Relaxed structures: Pm-3m TmMg(110) on F-43m ZnS(110)

1 cell of TmMg(110) on 1 of ZnS(110), with [001] along [1-10]; the film is strained by +1.6% and +1.6% in the plane and −0.7% along its normal. The learned potential PET-MAD placed the film on the substrate, for up to three pairs of terminations. DFT then relaxed up to 6 Å on each side of the interface, with the rest of the substrate held and the rest of the film rigid, and the same atoms of each slab alone.

The interface (5 Mg, 10 S, 5 Tm and 10 Zn atoms), relaxed in r2SCAN+rVV10:
30
Lattice="3.7975 0 0 0 5.3705 0 0 0 43.2" pbc="T T F"
S 3.796 4.121 6.618
Zn 1.896 3.067 7.183
Zn 0.002 5.366 8.558
S 1.9 1.343 8.66
S 0.001 4.047 10.517
Zn 1.9 2.696 10.566
Zn 0 0 12.437
S 1.899 1.343 12.437
Zn 1.899 2.685 14.335
S 0 4.028 14.335
Zn 0 0 16.234
S 1.899 1.343 16.234
Zn 1.899 2.685 18.133
S 0 4.028 18.133
Zn 0 0.005 20.027
S 1.899 1.337 20.034
Zn 1.899 2.672 21.932
S 0.001 4.02 21.914
S 1.9 1.444 23.944
Zn 0.001 4.915 24.06
Tm 0.001 2.369 25.703
Mg 1.899 5.02 26.055
Mg 1.9 2.409 28.398
Tm 0.001 5.101 28.585
Tm 0.001 2.415 31.117
Mg 1.9 5.101 31.117
Mg 1.9 2.416 33.753
Tm 3.794 5.099 33.837
Tm 0 2.405 36.35
Mg 1.898 5.091 36.508

The strained slab of Pm-3m TmMg(110) alone (5 Mg and 5 Tm atoms), relaxed in r2SCAN+rVV10:
10
Lattice="3.7975 0 0 0 5.3705 0 0 0 24" pbc="T T F"
Mg 1.901 5.075 6.608
Tm 0.003 2.39 6.918
Tm 0.002 5.076 9.264
Mg 1.901 2.391 9.454
Tm 0.003 2.393 12.003
Mg 1.901 5.078 12.003
Mg 1.902 2.393 14.639
Tm 3.796 5.076 14.722
Tm 0.001 2.382 17.236
Mg 1.9 5.069 17.394
